Relaxed structures from a DFT study of a Si dangling bond (backed by two Si and one O) near the interface of HfO2/SiO2 on Si(001)

They can include metastable forms and reference structures, such as a clean host or a free molecule. Learned potentials proposed many of the starting structures, and made any amorphous part.

A reaction's end (H4Hf33O130Si122, charge +1, net moment 1 μB), relaxed in r2SCAN:
289
Lattice="10.8885 0 0 0 10.8885 0 1.0762 -0.3654 37.9438" pbc="T T T"
O 2.862 2.733 0.117
O 8.325 8.101 0.191
Si 4.022 3.876 0.269
Si 9.464 9.257 0.257
Si 1.603 1.734 0.404
Si 2.012 7.051 0.355
Si 4.122 9.392 0.43
Si 7.201 6.961 0.486
Si 7.573 1.837 0.642
Si 9.231 3.603 0.602
Si 0.256 8.148 1.526
Si 2.826 0.054 1.602
Si 5.659 2.773 1.61
Si 8.496 0.001 1.736
Si 3.027 5.469 1.714
Si 5.643 8.182 1.741
Si 8.316 5.386 1.788
Si 0.128 2.758 1.856
Si 4.28 1.365 2.962
Si 9.796 6.795 2.987
Si 1.536 9.527 2.99
Si 6.942 4.079 3.133
Si 1.574 4.16 3.072
Si 4.349 6.792 3.126
Si 7.029 9.561 3.053
Si 9.803 1.296 3.198
Si 5.633 0.024 4.383
Si 2.943 2.734 4.367
Si 8.358 2.697 4.438
Si 0.223 5.491 4.436
Si 2.92 8.184 4.378
Si 8.414 8.159 4.365
Si 5.653 5.442 4.518
Si 0.266 10.825 4.493
Si 1.618 1.367 5.781
Si 6.988 1.357 5.782
Si 4.26 4.07 5.8
Si 9.741 4.089 5.769
Si 1.577 6.843 5.78
Si 7.064 6.82 5.791
Si 4.288 9.537 5.76
Si 9.74 9.491 5.796
Si 8.368 -0.01 7.114
Si 0.223 2.723 7.125
Si 5.644 2.723 7.139
Si 2.918 5.466 7.13
Si 5.668 8.18 7.127
Si 2.958 0.012 7.158
Si 8.399 5.444 7.16
Si 0.213 8.154 7.163
Si 4.321 1.372 8.524
Si 9.725 1.356 8.473
Si 1.569 4.11 8.489
Si 7.006 4.078 8.498
Si 4.301 6.803 8.49
Si 9.75 6.802 8.536
Si 1.576 9.524 8.499
Si 7.032 9.536 8.5
Si 11.063 -0.025 9.831
Si 2.961 2.779 9.836
Si 5.699 0.016 9.867
Si 8.354 2.702 9.851
Si 5.655 5.441 9.863
Si 11.104 5.437 9.884
Si 2.957 8.175 9.856
Si 8.373 8.171 9.878
Si 1.568 1.376 11.076
Si 9.689 4.08 11.197
Si 1.59 6.816 11.218
Si 6.995 6.811 11.227
Si 4.358 9.531 11.2
Si 7.033 1.352 11.287
Si 4.323 4.1 11.275
Si 9.711 9.532 11.269
Si 2.973 0.082 12.407
Si 11.065 2.651 12.435
Si 2.97 5.511 12.607
Si 8.345 5.457 12.581
Si 5.684 8.178 12.635
Si 11.115 8.169 12.582
Si 8.334 -0.044 12.7
Si 5.683 2.723 12.661
Si 1.532 4.037 13.712
Si 1.673 9.604 13.751
Si 4.285 1.308 13.938
Si 9.79 1.321 13.931
Si 9.739 6.812 13.939
Si 7.017 4.116 14.034
Si 4.256 6.916 14.051
Si 7.005 9.479 14.161
Si 2.626 2.515 15.071
Si 10.944 5.179 15.08
Si 0.561 0.18 15.171
Si 8.733 2.964 15.194
Si 3.28 8.769 15.231
Si 5.851 5.763 15.316
Si 5.097 10.397 15.25
Si 8.244 7.844 15.467
O 1.572 1.387 15.614
O 9.851 4.079 15.683
O 7.064 6.76 15.767
H 0.851 5.806 16.159
O 3.051 3.341 16.404
O 8.18 2.185 16.52
H 5.375 -0.057 16.65
O 11.198 10.242 16.568
O 5.103 5.416 16.721
O 2.488 8.646 16.694
O 8.909 8.104 16.954
Si 1.282 9.358 17.544
O 6.471 3.56 17.88
Si 7.853 2.724 18.011
Si 2.585 3.389 17.954
O 10.024 5.917 17.981
O 1.061 3.982 18.078
Si 5.306 4.654 18.123
Si 9.783 7.507 18.196
O 11.222 8.245 18.234
O 9.216 3.479 18.507
O 2.677 1.9 18.556
O 3.82 4.215 18.638
Si 10.494 4.502 18.643
O 1.962 10.263 18.7
O 7.434 1.517 18.974
O 5.94 5.578 19.294
Si 2.065 0.771 19.518
O 8.999 7.741 19.629
O 0.564 1.296 19.882
O 6.662 10.083 19.981
O 10.716 4.761 20.215
Si 7.528 0.556 20.254
O 9.125 0.269 20.431
Si 6.374 5.196 20.808
O 2.929 0.6 20.869
Si 10.387 1.047 21.045
O 7.82 4.545 21.089
Si 9.189 8 21.223
Hf 5.99 8.811 21.306
O 5.274 4.162 21.441
O 6.364 6.669 21.513
O 7.077 1.22 21.649
O 10.353 8.968 21.587
O 3.246 5.77 21.668
Hf 9.71 4.479 21.82
O 10.023 2.43 21.893
O 4.14 8.246 21.9
O 7.845 8.576 22.049
O 9.317 6.593 22.084
O 2.834 3.158 22.169
Si 3.879 4.376 22.194
O 1.54 7.709 22.151
O 11.045 0.297 22.328
Si 3.003 7.196 22.374
O 5.39 10.286 22.574
Hf 3.133 1.049 22.779
O 11.28 4.828 23.146
Hf 0.684 9.248 23.118
Hf 7.568 6.643 23.327
O 2.576 9.972 23.288
Hf 6.568 0.863 23.53
O 4.889 1.968 23.578
O 1.58 1.829 23.738
O 6.457 5.016 23.83
Hf 10.424 1.558 23.941
O 3.831 4.607 23.855
O 8.397 2 24.008
O 8.847 4.877 23.953
O 5.868 7.622 24.046
O 3.331 7.215 24.051
Hf 4.43 9.202 24.118
Hf 1.833 3.843 24.17
Hf 10.416 6.048 24.725
O 11.448 7.845 24.658
O 10.621 10.622 24.728
O 8.712 7.465 24.785
O 6.207 10.16 24.891
Hf 7.496 3.62 25.016
Hf 5.026 5.935 24.987
O 3.703 0.352 25.061
O 10.983 3.086 25.257
O 6.567 1.685 25.545
O 1.362 5.494 25.468
Hf 4.527 2.217 25.709
O 2.701 3.028 25.903
O 5.576 4.025 25.946
Hf 2.141 7.332 26.003
O 3.701 8.786 26.026
O 6.682 6.289 26.333
O 3.743 6.035 26.514
O 8.592 9.784 26.517
O 9.77 6.007 26.604
Hf 6.811 -0.227 26.747
Hf 8.282 7.601 26.773
Hf 10.511 10.438 26.774
O 1.441 0.792 26.856
O 7.979 3.767 26.917
O 1.267 9.136 26.864
Hf 3.01 10.491 26.893
O 9.91 1.468 27.041
Hf 0.923 2.732 27.145
O 4.671 0.919 27.356
O 6.48 8.837 27.556
Hf 6.491 4.931 27.893
O 9.96 7.958 28.013
O 1.918 6.912 28.069
O 7.249 1.147 28.193
O 10.373 3.927 28.209
O 2.223 3.803 28.325
Hf 8.86 2.509 28.376
O 4.885 3.691 28.476
Hf 3.36 5.486 28.491
O 8.01 6.181 28.554
Hf 9.941 5.873 28.733
O 5.202 6.409 28.853
O 2.761 9.726 28.86
O 10.607 10.347 28.868
Hf 0.821 8.526 28.964
Hf 5.575 1.889 29.194
O 0.904 1.887 29.359
O 7.278 3.478 29.415
Hf 5.744 8.347 29.378
O 5.384 10.499 29.66
O 3.71 1.522 29.912
O 11.041 6.96 30.117
Hf 2.342 2.988 30.202
O 9.245 1.882 30.287
O 2.878 5.131 30.387
O 7.36 8.225 30.364
Hf 3.578 10.373 30.513
Hf 10.887 0.504 30.565
O 9.512 4.662 30.755
O 4.391 8.488 30.897
O 0.919 9.379 30.878
O 5.849 2.484 31.253
Hf 7.907 3.252 31.386
O 1.925 0.875 31.611
O 1.045 3.703 31.669
Si 7.689 8.416 31.929
Si 10.563 4.518 31.961
O 3.502 3.404 32.083
O 7.046 4.928 32.081
Hf 11.145 7.885 32.117
O 9.152 7.868 32.203
O 9.875 0.09 32.269
O 2.374 7.23 32.257
O 7.435 9.967 32.316
Si 4.819 2.6 32.514
Hf 2.497 5.203 32.457
O 11.21 5.836 32.618
O 7.808 1.731 32.693
O 3.188 9.851 32.704
O 6.486 7.599 32.756
Si 8.405 0.252 32.887
O 4.238 1.13 32.913
Hf 4.036 7.971 32.947
Si 2.723 0.487 32.993
O 4.704 5.954 32.966
O 9.761 3.61 33.087
Si 6.355 5.949 33.09
O 5.452 3.296 33.856
O 11.164 8.744 33.925
O 1.904 0.794 34.319
O 2.366 5.25 34.426
O 8.282 0.071 34.538
O 7.173 5.838 34.504
Si 10.001 3.487 34.73
O 3.387 7.656 34.816
O 11.506 2.906 35.087
O 9.221 7.493 35.24
O 3.48 2.552 35.338
O 8.802 2.554 35.302
O 9.641 4.949 35.297
Si 7.804 1.308 35.436
Si 1.949 1.966 35.443
Si 5.095 2.832 35.383
Si 2.407 6.504 35.441
Si 10.711 8.18 35.351
Si 8.464 6.078 35.468
O 6.226 1.614 35.602
O 11.807 7.076 35.795
O 5.421 3.846 36.614
O 10.668 9.301 36.591
H 8.887 -0.092 36.825
O 1.851 1.274 36.907
O 2.854 5.909 36.892
O 8.299 0.677 36.976
O 7.846 5.999 36.97
H 10.751 3.607 37.191
O 4.119 7.891 37.886

A reaction's end (H4Hf33O130Si122, charge +1, net moment 1 μB), relaxed in r2SCAN:
289
Lattice="10.8885 0 0 0 10.8885 0 1.0762 -0.3654 37.9438" pbc="T T T"
O 2.905 2.685 0.067
O 8.33 8.125 0.166
Si 9.476 9.279 0.238
Si 4.038 3.855 0.309
Si 1.596 1.748 0.415
Si 2.013 7.064 0.356
Si 4.105 9.424 0.437
Si 7.208 6.992 0.48
Si 7.524 1.817 0.596
Si 9.186 3.602 0.597
Si 0.249 8.157 1.524
Si 2.81 0.075 1.627
Si 8.502 0.024 1.704
Si 5.682 2.792 1.669
Si 3.024 5.476 1.711
Si 5.648 8.216 1.73
Si 0.114 2.795 1.842
Si 8.309 5.406 1.787
Si 4.274 1.388 2.983
Si 9.792 6.809 2.987
Si 1.526 9.529 2.998
Si 7.044 9.59 3.04
Si 1.567 4.175 3.074
Si 4.354 6.813 3.115
Si 9.8 1.309 3.179
Si 6.942 4.122 3.162
Si 5.639 0.038 4.383
Si 8.363 2.716 4.434
Si 2.932 2.753 4.379
Si 0.218 5.508 4.438
Si 2.922 8.197 4.377
Si 8.411 8.179 4.362
Si 0.26 -0.04 4.49
Si 5.651 5.48 4.532
Si 1.611 1.382 5.787
Si 6.99 1.377 5.778
Si 4.257 4.095 5.802
Si 9.741 4.104 5.772
Si 7.065 6.85 5.8
Si 1.576 6.859 5.78
Si 9.737 9.51 5.793
Si 4.292 9.552 5.759
Si 8.366 0.009 7.113
Si 0.22 2.739 7.131
Si 5.644 2.743 7.136
Si 2.915 5.484 7.135
Si 5.668 8.202 7.136
Si 2.958 0.027 7.157
Si 8.398 5.461 7.16
Si 0.211 8.173 7.16
Si 4.321 1.39 8.521
Si 9.722 1.372 8.476
Si 1.568 4.125 8.492
Si 7.005 4.095 8.498
Si 4.3 6.82 8.493
Si 9.751 6.819 8.535
Si 1.576 9.54 8.499
Si 7.032 9.557 8.504
Si 11.061 -0.011 9.831
Si 2.961 2.794 9.836
Si 5.698 0.035 9.869
Si 8.352 2.717 9.852
Si 5.654 5.457 9.864
Si 11.103 5.453 9.885
Si 2.955 8.19 9.858
Si 8.373 8.187 9.878
Si 1.568 1.39 11.075
Si 9.688 4.095 11.197
Si 1.589 6.83 11.22
Si 6.995 6.826 11.226
Si 4.358 9.546 11.2
Si 7.032 1.368 11.289
Si 4.322 4.114 11.275
Si 9.711 9.546 11.27
Si 2.972 0.095 12.406
Si 11.065 2.665 12.434
Si 2.969 5.523 12.607
Si 8.345 5.471 12.58
Si 5.684 8.192 12.635
Si 11.114 8.182 12.583
Si 8.333 -0.03 12.7
Si 5.682 2.737 12.662
Si 1.532 4.049 13.713
Si 1.674 9.616 13.751
Si 4.284 1.319 13.938
Si 9.791 1.333 13.93
Si 9.738 6.824 13.94
Si 7.018 4.129 14.033
Si 4.257 6.926 14.05
Si 7.005 9.492 14.162
Si 2.626 2.524 15.07
Si 10.944 5.19 15.081
Si 0.561 0.191 15.171
Si 8.734 2.976 15.191
Si 3.281 8.778 15.227
Si 5.852 5.772 15.315
Si 5.096 10.408 15.25
Si 8.243 7.854 15.467
O 1.571 1.398 15.618
O 9.851 4.09 15.686
O 7.061 6.772 15.771
H 0.85 5.816 16.161
O 3.056 3.347 16.404
O 8.178 2.193 16.515
O 11.198 10.25 16.568
H 5.371 -0.046 16.651
O 5.109 5.415 16.721
O 2.487 8.649 16.69
O 8.909 8.11 16.956
Si 1.282 9.362 17.539
O 6.467 3.552 17.891
Si 7.854 2.724 18.009
Si 2.588 3.392 17.952
O 10.026 5.92 17.983
O 1.062 3.982 18.075
Si 5.307 4.654 18.122
Si 9.785 7.51 18.195
O 11.223 8.25 18.234
O 9.216 3.481 18.507
O 2.682 1.904 18.555
O 3.82 4.221 18.64
Si 10.496 4.503 18.639
O 1.966 10.264 18.696
O 7.447 1.508 18.968
O 5.944 5.578 19.294
Si 2.071 0.771 19.512
O 9.002 7.739 19.63
O 0.57 1.295 19.881
O 6.671 10.075 19.977
Si 7.537 0.549 20.249
O 10.721 4.757 20.212
O 9.134 0.26 20.433
Si 6.38 5.189 20.805
O 2.936 0.595 20.864
Si 10.396 1.04 21.043
O 7.826 4.539 21.088
Si 9.195 7.993 21.223
Hf 5.999 8.802 21.299
O 5.281 4.153 21.437
O 6.371 6.66 21.514
O 7.084 1.213 21.644
O 10.359 8.961 21.59
O 3.253 5.761 21.665
Hf 9.717 4.471 21.816
O 10.031 2.421 21.894
O 4.15 8.236 21.905
O 7.85 8.568 22.05
O 9.324 6.585 22.084
O 1.549 7.701 22.148
O 2.841 3.149 22.166
Si 3.886 4.366 22.19
O 11.057 0.289 22.324
Si 3.011 7.186 22.372
O 5.397 10.277 22.568
Hf 3.141 1.039 22.773
O 11.288 4.818 23.143
Hf 0.693 9.24 23.116
Hf 7.575 6.632 23.324
O 2.585 9.964 23.286
Hf 6.575 0.853 23.524
O 4.897 1.958 23.575
O 1.59 1.818 23.737
O 6.465 5.004 23.827
Hf 10.433 1.548 23.938
O 3.839 4.596 23.851
O 8.406 1.987 24.006
O 8.855 4.866 23.951
O 3.338 7.202 24.05
O 5.877 7.609 24.049
Hf 4.44 9.19 24.113
Hf 1.842 3.832 24.166
Hf 10.425 6.037 24.721
O 11.458 7.834 24.656
O 10.63 10.611 24.724
O 8.721 7.453 24.783
O 6.22 10.146 24.882
Hf 7.505 3.608 25.011
Hf 5.034 5.922 24.984
O 3.717 0.339 25.061
O 10.992 3.074 25.254
O 6.575 1.671 25.543
O 1.371 5.482 25.466
Hf 4.536 2.205 25.706
O 2.71 3.017 25.901
O 5.586 4.012 25.943
Hf 2.151 7.318 25.999
O 3.711 8.772 26.022
O 6.692 6.274 26.332
O 3.753 6.019 26.512
O 8.604 9.768 26.515
O 9.779 5.992 26.601
Hf 6.825 -0.241 26.737
Hf 8.292 7.585 26.771
Hf 10.523 10.423 26.77
O 1.451 0.778 26.852
O 7.988 3.753 26.914
O 1.276 9.121 26.861
Hf 3.021 10.478 26.888
O 9.921 1.453 27.037
Hf 0.934 2.719 27.14
O 4.677 0.909 27.358
O 6.486 8.824 27.548
Hf 6.5 4.916 27.89
O 9.97 7.941 28.012
O 1.933 6.899 28.068
O 7.259 1.128 28.19
O 10.384 3.909 28.204
O 2.231 3.79 28.326
Hf 8.868 2.494 28.367
O 4.895 3.673 28.473
Hf 3.371 5.472 28.488
O 8.019 6.163 28.553
Hf 9.952 5.856 28.73
O 5.214 6.395 28.851
O 2.769 9.712 28.853
O 10.615 10.331 28.866
Hf 0.83 8.51 28.961
Hf 5.586 1.871 29.189
O 0.925 1.866 29.36
O 7.285 3.457 29.412
Hf 5.758 8.336 29.371
O 5.39 10.483 29.657
O 3.726 1.505 29.924
O 11.059 6.939 30.112
Hf 2.358 2.97 30.2
O 9.265 1.87 30.277
O 7.38 8.232 30.35
O 2.907 5.102 30.389
Hf 3.582 10.352 30.509
Hf 10.897 0.489 30.562
O 9.528 4.654 30.741
O 4.398 8.47 30.889
O 0.937 9.364 30.874
O 5.857 2.467 31.257
Hf 7.925 3.235 31.379
O 1.939 0.857 31.617
O 1.055 3.684 31.664
Si 10.575 4.506 31.949
Si 7.71 8.409 31.917
O 3.519 3.383 32.106
O 7.064 4.905 32.09
Hf 11.164 7.869 32.116
O 2.391 7.207 32.249
O 9.169 7.853 32.19
O 9.891 0.083 32.275
O 7.454 9.953 32.324
Si 4.832 2.567 32.515
Hf 2.506 5.184 32.452
O 11.229 5.815 32.619
O 7.816 1.71 32.666
O 6.501 7.589 32.731
O 3.202 9.831 32.707
Si 8.419 0.244 32.892
O 4.246 1.111 32.946
Hf 4.053 7.948 32.937
Si 2.729 0.463 32.998
O 4.728 5.935 32.96
O 9.752 3.602 33.065
Si 6.377 5.945 33.081
O 5.486 3.235 33.884
O 11.198 8.723 33.914
O 1.908 0.775 34.325
O 2.433 5.205 34.423
O 8.291 0.054 34.543
O 7.178 5.852 34.503
Si 9.96 3.483 34.711
O 3.409 7.634 34.804
O 11.449 2.869 35.076
O 8.727 2.57 35.249
O 9.249 7.492 35.232
O 3.405 2.601 35.327
O 9.625 4.942 35.283
Si 10.755 8.151 35.346
Si 1.888 1.948 35.445
Si 4.987 2.896 35.382
Si 2.438 6.471 35.428
Si 8.47 6.093 35.468
Si 7.935 1.223 35.556
O 6.11 1.47 35.605
O 11.817 6.991 35.73
H 5.815 0.867 36.316
O 5.457 3.804 36.62
O 10.803 9.245 36.583
O 1.849 1.27 36.91
O 2.889 5.909 36.89
O 7.849 6.016 36.966
O 8.115 0.799 37.072
H 10.723 3.639 37.197
O 4.11 7.917 37.888

A reaction's end (H4Hf33O130Si122, charge +1, net moment 1 μB), relaxed in r2SCAN:
289
Lattice="10.8885 0 0 0 10.8885 0 1.0762 -0.3654 37.9438" pbc="T T T"
O 2.857 2.741 0.155
O 8.323 8.122 0.207
Si 9.469 9.274 0.234
Si 4.04 3.862 0.26
Si 2.013 7.05 0.343
Si 1.594 1.74 0.395
Si 4.114 9.396 0.392
Si 7.52 1.804 0.537
Si 7.207 6.973 0.471
Si 9.194 3.587 0.578
Si 0.252 8.151 1.528
Si 2.835 0.058 1.599
Si 5.684 2.786 1.639
Si 8.492 0.028 1.699
Si 3.036 5.469 1.708
Si 5.64 8.202 1.727
Si 0.105 2.772 1.843
Si 8.319 5.387 1.783
Si 4.279 1.384 2.956
Si 9.793 6.8 2.976
Si 1.537 9.537 2.979
Si 7.042 9.579 3.025
Si 6.934 4.109 3.142
Si 1.569 4.163 3.05
Si 4.348 6.812 3.11
Si 9.788 1.301 3.179
Si 5.638 0.034 4.373
Si 2.936 2.743 4.368
Si 8.355 2.713 4.436
Si 0.22 5.494 4.431
Si 2.918 8.197 4.379
Si 8.411 8.171 4.359
Si 5.65 5.472 4.523
Si 0.263 10.841 4.482
Si 1.611 1.377 5.775
Si 6.987 1.367 5.772
Si 4.258 4.087 5.79
Si 9.74 4.097 5.765
Si 1.575 6.849 5.77
Si 7.063 6.841 5.79
Si 4.293 9.55 5.75
Si 9.742 9.502 5.783
Si 8.368 0 7.112
Si 0.22 2.732 7.13
Si 5.642 2.734 7.136
Si 2.916 5.475 7.133
Si 5.667 8.195 7.134
Si 2.957 0.023 7.156
Si 8.397 5.454 7.16
Si 0.21 8.163 7.16
Si 4.318 1.384 8.519
Si 9.721 1.365 8.471
Si 1.567 4.119 8.488
Si 7.004 4.087 8.493
Si 4.3 6.814 8.487
Si 9.748 6.813 8.531
Si 1.576 9.533 8.493
Si 7.032 9.55 8.499
Si 11.061 -0.018 9.834
Si 2.959 2.788 9.842
Si 5.697 0.029 9.872
Si 8.351 2.71 9.858
Si 5.653 5.45 9.867
Si 11.102 5.447 9.888
Si 2.955 8.184 9.86
Si 8.371 8.18 9.883
Si 1.567 1.381 11.076
Si 9.687 4.089 11.197
Si 1.589 6.825 11.218
Si 6.993 6.819 11.228
Si 4.359 9.538 11.199
Si 7.029 1.361 11.29
Si 4.321 4.108 11.276
Si 9.709 9.54 11.269
Si 2.97 0.088 12.417
Si 11.065 2.658 12.445
Si 2.967 5.519 12.614
Si 8.342 5.462 12.592
Si 5.684 8.186 12.645
Si 11.112 8.175 12.589
Si 8.331 -0.038 12.706
Si 5.68 2.732 12.67
Si 1.53 4.047 13.717
Si 1.672 9.606 13.754
Si 4.283 1.315 13.944
Si 9.788 1.324 13.932
Si 9.737 6.817 13.944
Si 7.014 4.121 14.042
Si 4.252 6.925 14.054
Si 7.003 9.486 14.168
Si 2.623 2.525 15.084
Si 10.944 5.186 15.094
Si 0.559 0.182 15.183
Si 8.731 2.963 15.21
Si 3.277 8.777 15.243
Si 5.845 5.768 15.332
Si 5.098 10.408 15.262
Si 8.246 7.848 15.48
O 1.566 1.393 15.61
O 9.849 4.082 15.678
O 7.061 6.767 15.763
H 0.851 5.812 16.17
O 3.047 3.346 16.413
O 8.182 2.179 16.527
O 11.199 10.241 16.572
H 5.38 -0.046 16.659
O 5.095 5.426 16.73
O 2.485 8.649 16.698
O 8.913 8.105 16.958
Si 1.282 9.36 17.559
O 6.471 3.565 17.855
Si 7.849 2.726 18.022
Si 2.582 3.39 17.97
O 10.025 5.916 17.978
O 1.059 3.985 18.078
Si 5.309 4.656 18.133
Si 9.782 7.504 18.209
O 11.222 8.243 18.235
O 9.216 3.481 18.5
O 2.674 1.899 18.558
O 3.822 4.215 18.642
Si 10.493 4.504 18.657
O 1.966 10.268 18.702
O 7.416 1.525 18.982
O 5.952 5.575 19.295
Si 2.069 0.772 19.535
O 8.995 7.742 19.629
O 0.567 1.293 19.89
O 6.661 10.082 19.982
O 10.719 4.765 20.22
Si 7.525 0.555 20.261
O 9.126 0.279 20.416
Si 6.387 5.198 20.815
O 2.938 0.596 20.876
Si 10.384 1.048 21.052
O 7.83 4.538 21.076
Si 9.194 8.003 21.227
Hf 5.994 8.816 21.323
O 5.282 4.166 21.437
O 6.385 6.675 21.507
O 10.37 8.965 21.567
O 7.081 1.215 21.656
O 3.251 5.767 21.66
Hf 9.714 4.477 21.837
O 10.027 2.433 21.893
O 4.142 8.241 21.871
O 9.318 6.594 22.078
O 1.545 7.705 22.146
O 7.858 8.588 22.055
O 2.85 3.152 22.168
Si 3.886 4.376 22.194
O 11.029 0.29 22.333
Si 3.01 7.195 22.366
O 5.381 10.295 22.579
Hf 3.15 1.046 22.795
O 11.291 4.827 23.143
Hf 0.688 9.243 23.118
Hf 7.58 6.654 23.336
O 2.577 9.966 23.284
Hf 6.575 0.86 23.544
O 4.902 1.974 23.588
O 1.585 1.822 23.73
O 6.468 5.024 23.816
O 3.836 4.613 23.85
O 8.858 4.876 23.946
Hf 10.43 1.549 23.957
O 8.405 1.996 24.006
O 3.343 7.22 24.041
O 5.875 7.632 24.032
Hf 4.43 9.207 24.128
Hf 1.842 3.838 24.172
Hf 10.427 6.043 24.733
O 11.459 7.838 24.654
O 10.631 10.611 24.73
O 8.729 7.465 24.788
O 6.214 10.157 24.893
Hf 7.5 3.619 25.01
Hf 5.036 5.937 24.98
O 3.711 0.348 25.052
O 10.995 3.085 25.254
O 6.579 1.682 25.55
O 1.376 5.49 25.465
Hf 4.539 2.213 25.723
O 2.712 3.02 25.897
O 5.584 4.024 25.926
Hf 2.151 7.327 26.005
O 3.711 8.783 26.028
O 6.696 6.282 26.319
O 3.756 6.034 26.505
O 8.598 9.778 26.52
O 9.785 6.002 26.607
Hf 6.814 -0.238 26.758
O 1.449 0.785 26.847
Hf 8.293 7.596 26.782
Hf 10.516 10.43 26.784
O 7.991 3.766 26.904
O 1.274 9.128 26.863
Hf 3.014 10.484 26.899
O 9.918 1.463 27.028
Hf 0.932 2.724 27.151
O 4.684 0.898 27.351
O 6.493 8.82 27.555
Hf 6.503 4.924 27.887
O 9.968 7.951 28.018
O 1.935 6.909 28.066
O 7.26 1.138 28.192
O 10.383 3.92 28.202
O 2.234 3.797 28.316
Hf 8.869 2.502 28.372
O 4.898 3.671 28.446
Hf 3.371 5.479 28.485
O 8.017 6.178 28.546
Hf 9.949 5.862 28.744
O 5.217 6.394 28.845
O 2.765 9.724 28.859
O 10.614 10.341 28.869
Hf 0.829 8.52 28.969
Hf 5.59 1.885 29.197
O 0.918 1.874 29.347
O 7.29 3.476 29.4
Hf 5.761 8.333 29.384
O 5.399 10.486 29.653
O 3.722 1.511 29.898
O 11.061 6.946 30.113
Hf 2.351 2.975 30.194
O 9.268 1.886 30.271
O 2.899 5.121 30.376
O 7.376 8.21 30.367
Hf 3.595 10.366 30.512
Hf 10.892 0.497 30.577
O 9.529 4.669 30.741
O 4.398 8.474 30.887
O 0.922 9.37 30.879
O 5.848 2.502 31.235
Hf 7.921 3.248 31.385
O 1.937 0.865 31.604
O 1.051 3.696 31.651
Si 7.704 8.413 31.934
Si 10.572 4.511 31.954
O 3.498 3.388 32.066
O 7.068 4.931 32.075
Hf 11.157 7.873 32.121
O 9.165 7.854 32.205
O 9.876 0.096 32.273
O 2.388 7.219 32.255
O 7.452 9.961 32.309
Hf 2.508 5.192 32.446
Si 4.825 2.603 32.504
O 7.806 1.718 32.636
O 11.229 5.822 32.62
O 3.206 9.844 32.698
O 6.496 7.596 32.755
Si 8.403 0.253 32.912
O 4.252 1.127 32.896
O 4.718 5.949 32.942
Hf 4.051 7.96 32.944
Si 2.74 0.48 32.987
O 9.76 3.598 33.065
Si 6.368 5.944 33.084
O 5.436 3.32 33.84
O 11.198 8.719 33.923
O 1.919 0.782 34.314
O 2.426 5.2 34.416
O 8.26 0.069 34.541
O 7.178 5.841 34.503
Si 9.977 3.445 34.718
O 3.411 7.624 34.815
O 11.501 2.89 35.074
O 9.254 7.471 35.247
O 3.482 2.543 35.34
O 8.787 2.517 35.265
O 9.633 4.917 35.284
Si 10.754 8.138 35.346
Si 1.949 1.964 35.429
Si 5.108 2.8 35.359
Si 2.437 6.459 35.423
Si 7.807 1.247 35.542
O 6.194 1.577 35.525
Si 8.479 6.063 35.456
O 11.821 6.989 35.744
O 5.434 3.809 36.61
O 10.799 9.229 36.592
O 1.854 1.277 36.903
O 2.871 5.888 36.894
O 7.86 5.998 36.966
O 8.149 0.781 37.05
H 5.838 9.602 37.128
H 10.772 3.659 37.206
O 4.106 7.893 37.877
